Relaxed surfaces of PdTi11O24 (C222)

Miller indices refer to the conventional cell with roughly a = 5.4 Å, b = 16.1 Å, c = 9.6 Å. A slab's termination, or an adsorbate's site, needn't be the most stable one. Unless it was free, the lattice is the bulk crystal's, which may come from another functional.

A (131) slab (72 O, 3 Pd and 33 Ti atoms), relaxed in r2SCAN+U with the first 36 atoms held:
108
Lattice="10.9559 0 0 -3.96 10.7025 0 0 0 24.1619" pbc="T T F"
O 2.624 0.964 9.583
O 8.106 0.966 9.585
O 1.302 4.539 9.587
O 6.791 4.535 9.583
O -0.011 8.094 9.581
O 5.468 8.102 9.591
Pd 4.356 1.605 10.319
Ti 9.834 1.605 10.319
Ti 3.036 5.187 10.307
Ti 8.514 5.172 10.32
Ti 1.716 8.726 10.332
Ti 7.194 8.741 10.319
O 9.528 3.519 10.476
O 4.034 3.555 10.451
O 2.743 7.092 10.475
O 8.199 7.084 10.466
O 1.41 10.613 10.481
O 6.891 10.657 10.465
O 4.77 5.81 11.048
O 0.606 2.244 11.053
O 6.088 2.246 11.055
O -0.719 5.815 11.052
O -2.037 9.374 11.052
O 3.442 9.383 11.061
Ti 1.615 0.591 11.218
Ti 7.097 0.575 11.2
Ti 0.306 4.16 11.19
Ti 5.765 4.171 11.202
Ti -1.03 7.723 11.2
Ti 4.462 7.728 11.206
O 8.816 1.233 11.934
O 2.038 4.819 11.903
O 7.5 4.79 11.936
O 0.689 8.359 11.93
O 6.189 8.367 11.939
O 3.342 1.212 11.975
O 4.033 1.496 6.09
O 9.506 1.513 6.096
O 2.709 5.044 6.073
O 8.194 5.057 6.084
O 1.38 8.617 6.073
O 6.881 8.602 6.093
O 1.222 0.451 6.699
O -0.095 4.011 6.689
O 5.406 4.033 6.69
O -1.416 7.582 6.658
O 6.704 0.505 6.771
O 4.096 7.529 6.774
Pd 3.073 9.24 6.846
Ti 0.092 2.057 6.882
Ti 5.56 2.083 6.892
Ti -1.228 5.631 6.876
Ti 4.227 5.587 6.877
Ti -2.542 9.184 6.878
Ti 2.939 1.076 7.522
O 1.906 2.731 7.49
O 7.407 2.752 7.493
Ti 1.599 4.648 7.531
Ti 7.112 4.665 7.546
O 0.582 6.273 7.483
O 6.093 6.294 7.501
Ti 0.315 8.223 7.486
O -0.748 9.876 7.481
O 4.826 9.89 7.485
Ti 8.415 1.136 7.566
Ti 5.817 8.172 7.561
O 4.728 1.781 8.416
O 10.192 1.751 8.432
O 3.37 5.287 8.413
O 8.874 5.311 8.423
O 1.984 8.825 8.359
O 7.562 8.857 8.426
O 1.263 0.46 13.108
O 6.74 0.457 13.096
O -0.042 4.037 13.141
O 5.407 4.013 13.091
O -1.393 7.588 13.104
O 4.077 7.599 13.084
Ti 3.012 1.086 14.017
Ti 8.507 1.13 13.98
O 8.218 3.036 14.041
Pd 1.7 4.681 13.951
Ti 7.185 4.668 13.978
O 6.87 6.584 14.018
Ti 0.333 8.249 13.988
Ti 5.854 8.24 13.974
O 5.553 10.162 14.027
O 2.704 2.968 14.088
O 1.345 6.634 14.066
O 0.087 10.155 14.053
Ti 0.379 0.128 14.641
Ti 5.885 0.133 14.629
Ti 4.547 3.682 14.625
Ti -2.266 7.264 14.642
Ti 3.205 7.292 14.621
Ti -0.88 3.725 14.714
O 4.733 1.737 14.81
O 10.213 1.74 14.835
O 3.387 5.306 14.815
O 8.879 5.312 14.841
O 2.088 8.878 14.804
O 7.538 8.864 14.816
O 7.403 0.711 15.433
O 6.058 4.274 15.429
O 4.743 7.808 15.425
O 1.908 0.637 15.458
O -0.77 7.869 15.451
O 0.6 4.276 15.587

A (131) slab (72 O, 3 Pd and 33 Ti atoms), relaxed in r2SCAN+U with the first 36 atoms held:
108
Lattice="10.9559 0 0 -3.96 10.7025 0 0 0 24.1619" pbc="T T F"
O 4.033 1.496 6.091
O 9.506 1.513 6.098
O 2.709 5.044 6.074
O 8.194 5.057 6.085
O 1.38 8.617 6.074
O 6.881 8.602 6.094
O 1.222 0.451 6.7
O -0.095 4.011 6.69
O 5.406 4.033 6.692
O -1.416 7.582 6.659
O 6.704 0.505 6.773
O 4.096 7.529 6.775
Pd 3.073 9.24 6.847
Ti 0.092 2.057 6.883
Ti 5.56 2.083 6.893
Ti -1.228 5.631 6.878
Ti 4.227 5.587 6.878
Ti -2.542 9.184 6.879
Ti 2.939 1.076 7.523
O 1.906 2.731 7.491
O 7.407 2.752 7.494
Ti 1.599 4.648 7.533
Ti 7.112 4.665 7.547
O 0.582 6.273 7.484
O 6.093 6.294 7.503
Ti 0.315 8.223 7.487
O -0.748 9.876 7.483
O 4.826 9.89 7.486
Ti 8.415 1.136 7.567
Ti 5.817 8.172 7.562
O 4.728 1.781 8.417
O 10.192 1.751 8.433
O 3.37 5.287 8.414
O 8.874 5.311 8.424
O 1.984 8.825 8.36
O 7.562 8.857 8.428
O 2.6 0.959 9.533
O 1.284 4.529 9.548
O 6.786 4.531 9.548
O -0.007 8.094 9.548
O 5.467 8.105 9.547
O 8.11 0.971 9.551
Pd 4.308 1.584 10.359
Ti 9.78 1.573 10.416
Ti 8.443 5.145 10.408
Ti 2.962 5.162 10.372
O 2.682 7.073 10.442
Ti 1.614 8.687 10.416
Ti 7.132 8.73 10.41
O 1.367 10.592 10.437
O 3.974 3.535 10.452
O 9.482 3.502 10.48
O 8.149 7.063 10.472
O 6.838 10.638 10.472
O 0.58 2.238 11.044
O 6.052 2.23 11.033
O -0.747 5.801 11.027
O 4.735 5.802 10.994
O -2.064 9.364 11.025
O 3.413 9.371 10.988
Ti 1.647 0.602 11.102
Ti 7.094 0.562 11.072
Ti 0.291 4.156 11.069
Ti 5.754 4.172 11.076
Ti -1.038 7.719 11.072
Ti 4.447 7.732 11.065
O 1.963 4.802 11.928
O 0.618 8.332 11.949
O 6.093 8.336 11.947
O 3.253 1.168 11.995
O 8.733 1.208 11.951
O 7.418 4.747 11.95
O 6.635 0.406 13.021
O 5.299 3.984 13.021
O -1.494 7.553 13.036
O 3.966 7.558 13.005
O 1.163 0.414 13.051
O -0.173 3.992 13.065
Pd 1.539 4.621 13.943
Ti 8.341 1.069 14.005
Ti 7.017 4.6 14.005
O 6.708 6.523 14.002
O 1.184 6.57 14.045
Ti 0.164 8.185 14.027
Ti 5.681 8.176 13.989
O 5.39 10.101 14.018
Ti 2.841 1.022 14.052
O 2.545 2.911 14.062
O 8.054 2.975 14.05
O -0.079 10.094 14.058
Ti 0.225 0.069 14.54
Ti 5.729 0.075 14.517
Ti 4.39 3.626 14.517
Ti -2.426 7.203 14.53
Ti 3.05 7.231 14.507
Ti -1.024 3.672 14.618
O 4.593 1.689 14.731
O 1.948 8.822 14.725
O 7.398 8.81 14.738
O 10.075 1.687 14.761
O 3.241 5.252 14.756
O 8.74 5.263 14.767
O 1.723 0.578 15.443
O 7.218 0.641 15.403
O 5.876 4.206 15.401
O 4.562 7.74 15.389
O -0.953 7.793 15.428
O 0.436 4.211 15.551

A (131) slab with H2O added as an adsorbate (2 H, 73 O, 3 Pd and 33 Ti atoms), relaxed in r2SCAN+U with the first 36 atoms held:
111
Lattice="10.9559 0 0 -3.96 10.7025 0 0 0 24.1619" pbc="T T F"
O 4.033 1.496 6.091
O 9.506 1.513 6.098
O 2.709 5.044 6.074
O 8.194 5.057 6.085
O 1.38 8.617 6.074
O 6.881 8.602 6.094
O 1.222 0.451 6.7
O -0.095 4.011 6.69
O 5.406 4.033 6.692
O -1.416 7.582 6.659
O 6.704 0.505 6.773
O 4.096 7.529 6.775
Pd 3.073 9.24 6.847
Ti 0.092 2.057 6.883
Ti 5.56 2.083 6.893
Ti -1.228 5.631 6.878
Ti 4.227 5.587 6.878
Ti -2.542 9.184 6.879
Ti 2.939 1.076 7.523
O 1.906 2.731 7.491
O 7.407 2.752 7.494
Ti 1.599 4.648 7.533
Ti 7.112 4.665 7.547
O 0.582 6.273 7.484
O 6.093 6.294 7.503
Ti 0.315 8.223 7.487
O -0.748 9.876 7.483
O 4.826 9.89 7.486
Ti 8.415 1.136 7.567
Ti 5.817 8.172 7.562
O 4.728 1.781 8.417
O 10.192 1.751 8.433
O 3.37 5.287 8.414
O 8.874 5.311 8.424
O 1.984 8.825 8.36
O 7.562 8.857 8.428
O 2.604 0.961 9.525
O 1.288 4.524 9.539
O -0.003 8.093 9.546
O 5.47 8.097 9.549
O 8.109 0.976 9.553
O 6.772 4.529 9.573
Pd 4.312 1.583 10.354
Ti 9.783 1.575 10.417
Ti 8.416 5.137 10.407
Ti 2.976 5.165 10.367
O 2.698 7.082 10.426
Ti 1.621 8.686 10.41
Ti 7.138 8.721 10.411
O 1.378 10.595 10.426
O 3.965 3.532 10.488
O 9.479 3.503 10.477
O 8.146 7.057 10.475
O 6.837 10.636 10.466
O 0.583 2.239 11.041
O -0.751 5.8 11.017
O 4.731 5.799 11.029
O -2.063 9.356 11.012
O 3.418 9.377 10.989
Ti 1.637 0.593 11.084
Ti 7.098 0.564 11.076
O 6.047 2.23 11.051
Ti 0.283 4.162 11.05
Ti -1.032 7.709 11.07
Ti 4.451 7.736 11.07
Ti 5.747 4.165 11.155
O 1.939 4.857 11.904
O 0.627 8.325 11.943
O 3.267 1.116 11.969
O 8.74 1.214 11.955
O 7.424 4.747 11.973
O 6.107 8.336 11.952
O 1.17 0.398 13.035
O 6.65 0.412 13.026
O -1.482 7.553 13.038
O 3.976 7.596 13.005
O -0.164 4.002 13.062
O 5.324 3.977 13.105
O 2.583 2.928 13.887
Pd 1.566 4.636 13.893
Ti 2.869 1.062 13.981
Ti 8.362 1.074 14.012
Ti 7.008 4.593 14.03
O 6.726 6.525 14.031
Ti 0.169 8.204 14.022
Ti 5.703 8.188 13.996
O -0.063 10.104 14.034
O 5.416 10.116 14.027
O 8.096 2.99 14.073
O 1.192 6.582 14.065
Ti 0.261 0.08 14.541
Ti 5.741 0.079 14.518
Ti -2.404 7.198 14.537
Ti 3.06 7.254 14.5
Ti -0.993 3.681 14.621
Ti 4.378 3.631 14.681
O 3.262 5.289 14.693
O 1.953 8.837 14.737
O 7.421 8.823 14.746
O 4.596 1.681 14.751
O 10.1 1.697 14.766
O 8.784 5.267 14.785
O 1.756 0.662 15.421
O 7.234 0.651 15.405
O -0.942 7.816 15.431
O 4.575 7.753 15.389
O 0.544 4.149 15.546
O 5.913 4.214 15.466
H 2.286 3.66 16.429
O 3.201 3.337 16.568
H 3.096 2.402 16.787

A (131) slab with H2O added as an adsorbate (2 H, 73 O, 3 Pd and 33 Ti atoms), relaxed in r2SCAN+U with the first 36 atoms held:
111
Lattice="10.9559 0 0 -3.96 10.7025 0 0 0 24.1619" pbc="T T F"
O 0.6 4.276 6.074
O 1.908 0.637 6.202
O 7.403 0.711 6.227
O 6.058 4.274 6.232
O 4.743 7.808 6.236
O -0.77 7.869 6.21
O 10.213 1.74 6.826
O 3.387 5.306 6.846
O 8.879 5.312 6.82
O 7.538 8.864 6.844
O 4.733 1.737 6.85
Ti -0.88 3.725 6.947
O 2.088 8.878 6.857
Ti 0.379 0.128 7.02
Ti 5.885 0.133 7.032
Ti 4.547 3.682 7.036
Ti -2.266 7.264 7.019
Ti 3.205 7.292 7.04
Ti 3.012 1.086 7.644
O 2.704 2.968 7.573
O 8.218 3.036 7.619
O 1.345 6.634 7.595
O 6.87 6.584 7.643
O 0.087 10.155 7.607
O 5.553 10.162 7.634
Ti 8.507 1.13 7.68
Pd 1.7 4.681 7.709
Ti 7.185 4.668 7.683
Ti 0.333 8.249 7.673
Ti 5.854 8.24 7.687
O -0.042 4.037 8.519
O 1.263 0.46 8.553
O 6.74 0.457 8.565
O 5.407 4.013 8.57
O -1.393 7.588 8.557
O 4.077 7.599 8.577
O 3.362 1.208 9.667
O 8.817 1.241 9.667
O 2.061 4.836 9.714
O 7.502 4.777 9.666
O 0.71 8.369 9.696
O 6.177 8.368 9.673
Ti 1.745 0.634 10.516
Ti 7.152 0.58 10.527
Ti 5.808 4.191 10.524
Ti -0.961 7.753 10.543
Ti 4.509 7.76 10.537
O 0.671 2.272 10.57
O 6.134 2.258 10.618
Ti 0.375 4.188 10.553
O -0.66 5.835 10.582
O 4.799 5.829 10.606
O -1.974 9.399 10.589
O 3.479 9.397 10.616
O 9.563 3.534 11.121
O 8.228 7.097 11.118
O 6.925 10.668 11.123
Ti 9.87 1.599 11.166
O 4.062 3.566 11.207
Ti 8.522 5.18 11.176
O 2.764 7.11 11.201
Ti 1.676 8.71 11.244
Ti 7.205 8.762 11.186
O 1.457 10.621 11.231
Pd 4.394 1.614 11.33
Ti 3.031 5.192 11.251
O 8.213 0.968 12.047
O 6.862 4.598 12.049
O 2.676 0.982 12.13
O 1.356 4.561 12.093
O 0.068 8.126 12.097
O 5.549 8.14 12.067
O 10.293 1.775 13.128
O 8.958 5.37 13.143
O 7.66 8.893 13.144
O 3.443 5.327 13.2
O 4.802 1.808 13.268
O 2.063 8.826 13.302
Ti 8.523 1.196 14.016
O 7.505 2.794 13.994
Ti 7.231 4.701 14.046
O 6.221 6.346 14.11
Ti 5.963 8.225 14.089
O 4.949 9.936 14.134
Ti 3.093 1.139 14.179
O 2.034 2.782 14.194
Ti 1.737 4.696 14.171
O 0.71 6.325 14.21
O -0.592 9.929 14.229
Ti 0.476 8.277 14.273
Ti 0.192 2.099 14.659
Ti -1.126 5.678 14.67
Ti 4.354 5.651 14.691
Ti -2.415 9.238 14.665
O 6.84 0.54 14.827
Pd 3.212 9.286 14.768
O 1.317 0.491 14.876
Ti 5.709 2.143 14.851
O 0.002 4.048 14.884
O 5.525 4.099 14.893
O -1.323 7.611 14.933
O 4.232 7.579 14.85
O 9.581 1.618 15.5
O 8.319 5.026 15.518
O 7.028 8.663 15.52
O 4.166 1.562 15.612
O 2.865 5.102 15.576
O 1.546 8.668 15.648
H 7.725 2.047 16.676
O 6.899 2.556 16.702
H 7.206 3.478 16.677

A (131) slab with H2O added as an adsorbate (2 H, 73 O, 3 Pd and 33 Ti atoms), relaxed in r2SCAN+U with the first 36 atoms held:
111
Lattice="10.9559 0 0 -3.96 10.7025 0 0 0 24.1619" pbc="T T F"
O 4.033 1.496 6.091
O 9.506 1.513 6.098
O 2.709 5.044 6.074
O 8.194 5.057 6.085
O 1.38 8.617 6.074
O 6.881 8.602 6.094
O 1.222 0.451 6.7
O -0.095 4.011 6.69
O 5.406 4.033 6.692
O -1.416 7.582 6.659
O 6.704 0.505 6.773
O 4.096 7.529 6.775
Pd 3.073 9.24 6.847
Ti 0.092 2.057 6.883
Ti 5.56 2.083 6.893
Ti -1.228 5.631 6.878
Ti 4.227 5.587 6.878
Ti -2.542 9.184 6.879
Ti 2.939 1.076 7.523
O 1.906 2.731 7.491
O 7.407 2.752 7.494
Ti 1.599 4.648 7.533
Ti 7.112 4.665 7.547
O 0.582 6.273 7.484
O 6.093 6.294 7.503
Ti 0.315 8.223 7.487
O -0.748 9.876 7.483
O 4.826 9.89 7.486
Ti 8.415 1.136 7.567
Ti 5.817 8.172 7.562
O 4.728 1.781 8.417
O 10.192 1.751 8.433
O 3.37 5.287 8.414
O 8.874 5.311 8.424
O 1.984 8.825 8.36
O 7.562 8.857 8.428
O 2.593 0.962 9.53
O 8.115 0.974 9.542
O 6.798 4.527 9.538
O -0.007 8.089 9.549
O 5.468 8.112 9.535
O 1.27 4.524 9.587
Pd 4.306 1.588 10.357
Ti 9.795 1.585 10.411
O 3.971 3.535 10.442
Ti 2.888 5.133 10.355
Ti 8.461 5.142 10.404
O 2.669 7.066 10.443
Ti 1.621 8.685 10.416
Ti 7.135 8.734 10.405
O 1.365 10.594 10.425
O 9.487 3.503 10.517
O 8.157 7.066 10.468
O 6.843 10.641 10.48
Ti 7.089 0.559 11.044
O 6.048 2.231 11.027
Ti 5.736 4.192 11.043
O 4.745 5.807 10.959
Ti 4.443 7.703 11.035
O -2.062 9.37 11.021
O 3.41 9.366 10.976
Ti 1.658 0.606 11.095
O 0.58 2.226 11.073
O -0.752 5.805 11.068
Ti -1.038 7.72 11.067
Ti 0.263 4.145 11.251
O 8.729 1.208 11.941
O 7.413 4.749 11.94
O 6.091 8.328 11.93
O 3.26 1.175 12.007
O 1.996 4.795 11.96
O 0.62 8.35 11.957
O 6.631 0.401 12.995
O 5.284 4.011 12.994
O 3.969 7.534 12.982
O -1.498 7.607 13.038
O 1.191 0.389 13.083
O -0.133 3.976 13.151
Ti 8.384 1.111 13.957
O 8.078 2.982 14.033
Pd 1.545 4.602 13.961
Ti 7.082 4.607 13.953
O 6.711 6.538 13.961
O 1.174 6.56 14.043
Ti 0.158 8.174 14.016
Ti 5.685 8.173 13.95
O 5.401 10.09 13.956
Ti 2.767 0.983 14.059
O 2.633 2.88 14.119
O -0.026 10.161 14.102
Ti 4.394 3.786 14.501
Ti -2.437 7.215 14.525
Ti 3.072 7.216 14.488
Ti 1.867 10.674 14.499
Ti 0.186 0.043 14.556
O 10.091 1.635 14.739
O 8.738 5.316 14.715
O 1.967 8.796 14.719
O 3.276 5.293 14.792
O 7.374 8.802 14.777
O 4.692 1.719 15.029
Ti -1.085 3.652 15.024
O 7.261 0.621 15.383
O 5.909 4.222 15.377
O -0.945 7.815 15.42
O 4.56 7.762 15.367
O 1.706 0.561 15.468
O 0.564 4.242 15.587
H 4.901 1.804 15.97
O 9.328 3.455 16.74
H -1.105 3.651 17.521

A (131) slab with H2O added as an adsorbate (2 H, 73 O, 3 Pd and 33 Ti atoms), relaxed in r2SCAN+U with the first 36 atoms held:
111
Lattice="10.9559 0 0 -3.96 10.7025 0 0 0 24.1619" pbc="T T F"
O 4.033 1.496 6.091
O 9.506 1.513 6.098
O 2.709 5.044 6.074
O 8.194 5.057 6.085
O 1.38 8.617 6.074
O 6.881 8.602 6.094
O 1.222 0.451 6.7
O -0.095 4.011 6.69
O 5.406 4.033 6.692
O -1.416 7.582 6.659
O 6.704 0.505 6.773
O 4.096 7.529 6.775
Pd 3.073 9.24 6.847
Ti 0.092 2.057 6.883
Ti 5.56 2.083 6.893
Ti -1.228 5.631 6.878
Ti 4.227 5.587 6.878
Ti -2.542 9.184 6.879
Ti 2.939 1.076 7.523
O 1.906 2.731 7.491
O 7.407 2.752 7.494
Ti 1.599 4.648 7.533
Ti 7.112 4.665 7.547
O 0.582 6.273 7.484
O 6.093 6.294 7.503
Ti 0.315 8.223 7.487
O -0.748 9.876 7.483
O 4.826 9.89 7.486
Ti 8.415 1.136 7.567
Ti 5.817 8.172 7.562
O 4.728 1.781 8.417
O 10.192 1.751 8.433
O 3.37 5.287 8.414
O 8.874 5.311 8.424
O 1.984 8.825 8.36
O 7.562 8.857 8.428
O 2.601 0.964 9.535
O 8.11 0.976 9.541
O 6.79 4.527 9.538
O 5.472 8.105 9.543
O 1.274 4.526 9.579
O -0.004 8.09 9.552
Pd 4.31 1.587 10.36
Ti 9.795 1.58 10.403
Ti 8.458 5.149 10.396
Ti 2.936 5.155 10.373
O 2.68 7.068 10.446
Ti 1.62 8.683 10.418
Ti 7.141 8.732 10.406
O 1.368 10.594 10.432
O 3.971 3.537 10.451
O 9.485 3.504 10.5
O 8.164 7.069 10.463
O 6.853 10.643 10.463
O 6.056 2.232 11.035
O 4.736 5.805 10.98
O -2.057 9.367 11.031
O 3.417 9.368 10.973
Ti 1.654 0.603 11.11
Ti 7.091 0.557 11.054
O 0.579 2.238 11.068
Ti 0.286 4.154 11.149
Ti 5.747 4.181 11.059
O -0.747 5.799 11.056
Ti -1.031 7.723 11.082
Ti 4.453 7.724 11.059
O 8.747 1.181 11.927
O 7.411 4.777 11.926
O 6.102 8.336 11.936
O 3.264 1.174 11.998
O 1.973 4.802 11.955
O 0.632 8.337 11.955
O 6.656 0.391 13.011
O 5.307 4.01 13.013
O -1.473 7.574 13.046
O 3.982 7.562 13.004
O 1.19 0.415 13.058
O -0.159 3.992 13.151
Ti 8.389 1.097 13.935
O 8.102 2.991 13.91
Ti 7.073 4.606 13.937
Pd 1.565 4.625 13.968
O 6.735 6.538 13.978
Ti 0.192 8.199 14.041
Ti 5.703 8.185 13.977
O 5.421 10.108 13.989
Ti 2.874 1.034 14.059
O 2.59 2.925 14.083
O 1.211 6.583 14.065
O -0.035 10.112 14.069
Ti 0.252 0.07 14.544
Ti 5.777 0.093 14.524
Ti 4.439 3.648 14.526
Ti -2.408 7.219 14.534
Ti 3.079 7.236 14.514
O 4.632 1.702 14.735
O 1.983 8.84 14.745
O 10.092 1.672 14.774
Ti -1.021 3.67 14.787
O 3.292 5.266 14.773
O 8.745 5.282 14.779
O 7.415 8.816 14.755
O 1.752 0.587 15.446
O 7.272 0.728 15.388
O 5.979 4.167 15.388
O -0.93 7.808 15.436
O 4.593 7.757 15.387
O 0.498 4.228 15.589
H 8.471 2.312 16.639
O 8.769 3.235 16.644
H 7.945 3.747 16.643

A (131) slab with H2O added as an adsorbate (2 H, 73 O, 3 Pd and 33 Ti atoms), relaxed in r2SCAN+U with the first 36 atoms held:
111
Lattice="10.9559 0 0 -3.96 10.7025 0 0 0 24.1619" pbc="T T F"
O 0.6 4.276 6.074
O 1.908 0.637 6.202
O 7.403 0.711 6.227
O 6.058 4.274 6.232
O 4.743 7.808 6.236
O -0.77 7.869 6.21
O 10.213 1.74 6.826
O 3.387 5.306 6.846
O 8.879 5.312 6.82
O 7.538 8.864 6.844
O 4.733 1.737 6.85
Ti -0.88 3.725 6.947
O 2.088 8.878 6.857
Ti 0.379 0.128 7.02
Ti 5.885 0.133 7.032
Ti 4.547 3.682 7.036
Ti -2.266 7.264 7.019
Ti 3.205 7.292 7.04
Ti 3.012 1.086 7.644
O 2.704 2.968 7.573
O 8.218 3.036 7.619
O 1.345 6.634 7.595
O 6.87 6.584 7.643
O 0.087 10.155 7.607
O 5.553 10.162 7.634
Ti 8.507 1.13 7.68
Pd 1.7 4.681 7.709
Ti 7.185 4.668 7.683
Ti 0.333 8.249 7.673
Ti 5.854 8.24 7.687
O -0.042 4.037 8.519
O 1.263 0.46 8.553
O 6.74 0.457 8.565
O 5.407 4.013 8.57
O -1.393 7.588 8.557
O 4.077 7.599 8.577
O 3.342 1.201 9.649
O 8.824 1.232 9.662
O 2.058 4.85 9.716
O 7.497 4.78 9.672
O 0.72 8.36 9.722
O 6.179 8.374 9.664
Ti 1.72 0.627 10.515
Ti 7.15 0.575 10.52
Ti 5.816 4.193 10.531
Ti -0.928 7.754 10.542
Ti 4.499 7.761 10.526
O 0.669 2.275 10.571
O 6.118 2.254 10.579
Ti 0.375 4.198 10.555
O -0.656 5.837 10.591
O 4.799 5.827 10.609
O -1.973 9.395 10.585
O 3.498 9.405 10.644
O 9.564 3.539 11.109
O 8.228 7.089 11.113
O 6.922 10.668 11.139
Ti 9.864 1.611 11.161
O 4.05 3.561 11.178
Ti 8.512 5.182 11.191
O 2.772 7.115 11.223
Ti 7.223 8.746 11.167
O 1.45 10.619 11.203
Pd 4.378 1.608 11.275
Ti 3.034 5.19 11.254
Ti 1.681 8.71 11.326
O 8.188 1.038 12.043
O 5.572 8.104 12.048
O 2.675 0.978 12.118
O 1.359 4.566 12.099
O 6.869 4.565 12.067
O 0.065 8.122 12.116
O 10.28 1.806 13.13
O 7.674 8.862 13.138
O 4.819 1.814 13.183
O 3.458 5.308 13.208
O 8.966 5.361 13.153
O 2.115 8.883 13.347
Ti 8.537 1.168 14.01
Ti 5.932 8.224 14.019
O 4.905 9.92 13.995
O 7.54 2.8 14.118
Ti 7.261 4.717 14.112
O 6.22 6.342 14.119
Ti 3.065 1.12 14.166
O 2.033 2.777 14.188
Ti 1.743 4.698 14.176
O 0.741 6.341 14.231
O -0.596 9.925 14.226
Ti 0.53 8.309 14.303
Ti 0.195 2.097 14.659
Ti 5.693 2.137 14.689
Ti 4.366 5.632 14.703
Ti -1.099 5.698 14.666
Ti -2.424 9.209 14.667
O 1.327 0.485 14.864
O 6.846 0.573 14.867
O 0.002 4.046 14.888
O 5.536 4.076 14.915
O -1.313 7.627 14.944
O 4.246 7.575 14.864
Pd 3.239 9.302 14.898
O 9.64 1.466 15.504
O 8.348 5.111 15.531
O 6.957 8.726 15.507
O 4.192 1.564 15.552
O 2.875 5.09 15.585
O 1.54 8.682 15.719
H 5.196 9.219 16.538
H 4.653 10.647 16.544
O 4.359 9.718 16.647

A (131) slab with NH3 added as an adsorbate (3 H, 1 N, 72 O, 3 Pd and 33 Ti atoms), relaxed in r2SCAN+U with the first 36 atoms held:
112
Lattice="10.9559 0 0 -3.96 10.7025 0 0 0 24.1619" pbc="T T F"
O 0.6 4.276 6.074
O 1.908 0.637 6.202
O 7.403 0.711 6.227
O 6.058 4.274 6.232
O 4.743 7.808 6.236
O -0.77 7.869 6.21
O 10.213 1.74 6.826
O 3.387 5.306 6.846
O 8.879 5.312 6.82
O 7.538 8.864 6.844
O 4.733 1.737 6.85
Ti -0.88 3.725 6.947
O 2.088 8.878 6.857
Ti 0.379 0.128 7.02
Ti 5.885 0.133 7.032
Ti 4.547 3.682 7.036
Ti -2.266 7.264 7.019
Ti 3.205 7.292 7.04
Ti 3.012 1.086 7.644
O 2.704 2.968 7.573
O 8.218 3.036 7.619
O 1.345 6.634 7.595
O 6.87 6.584 7.643
O 0.087 10.155 7.607
O 5.553 10.162 7.634
Ti 8.507 1.13 7.68
Pd 1.7 4.681 7.709
Ti 7.185 4.668 7.683
Ti 0.333 8.249 7.673
Ti 5.854 8.24 7.687
O -0.042 4.037 8.519
O 1.263 0.46 8.553
O 6.74 0.457 8.565
O 5.407 4.013 8.57
O -1.393 7.588 8.557
O 4.077 7.599 8.577
O 3.359 1.207 9.658
O 8.819 1.24 9.667
O 2.064 4.836 9.71
O 7.502 4.78 9.669
O 0.71 8.371 9.693
O 6.181 8.368 9.672
Ti 1.745 0.635 10.511
Ti 7.156 0.585 10.531
Ti 5.816 4.192 10.532
Ti -0.959 7.752 10.543
Ti 4.513 7.762 10.538
O 0.674 2.274 10.569
O 6.135 2.259 10.611
Ti 0.378 4.19 10.552
O -0.657 5.835 10.582
O 4.81 5.831 10.612
O -1.972 9.399 10.587
O 3.488 9.402 10.622
O 9.567 3.535 11.116
O 8.231 7.096 11.122
O 6.925 10.669 11.123
Ti 9.872 1.601 11.166
O 4.064 3.568 11.201
Ti 3.036 5.194 11.244
Ti 8.522 5.178 11.182
O 2.767 7.111 11.186
Ti 1.682 8.712 11.237
Ti 7.21 8.764 11.183
O 1.458 10.622 11.225
Pd 4.393 1.615 11.32
O 2.675 0.984 12.122
O 8.211 0.991 12.056
O 1.363 4.565 12.091
O 6.874 4.58 12.062
O 0.076 8.125 12.095
O 5.556 8.141 12.069
O -0.654 1.783 13.125
O -1.983 5.362 13.144
O -3.283 8.894 13.14
O 4.808 1.816 13.246
O 3.451 5.34 13.191
O 2.083 8.814 13.288
Ti 8.548 1.196 14.032
O 7.533 2.803 14.079
Ti 7.258 4.712 14.082
O 6.242 6.35 14.115
Ti 5.983 8.226 14.089
O 4.972 9.94 14.135
Ti 3.107 1.148 14.165
O 2.054 2.79 14.186
Ti 1.754 4.705 14.166
O 0.737 6.337 14.212
O -0.575 9.935 14.214
Ti 0.493 8.289 14.265
Ti 0.217 2.1 14.649
Ti -1.098 5.685 14.66
Ti 4.371 5.655 14.677
Ti -2.396 9.243 14.654
Pd 3.231 9.287 14.749
O 6.843 0.534 14.784
Ti 5.725 2.149 14.835
O 1.335 0.496 14.868
O 0.021 4.057 14.879
O 5.532 4.104 14.887
O -1.297 7.625 14.924
O 4.252 7.583 14.853
O 9.626 1.601 15.503
O 8.351 5.081 15.524
O 7.051 8.667 15.519
O 4.174 1.564 15.601
O 2.888 5.103 15.573
O 1.564 8.692 15.642
H 7.688 2.329 16.796
N 6.675 2.39 16.875
H 6.458 3.286 17.297
H 6.363 1.659 17.504
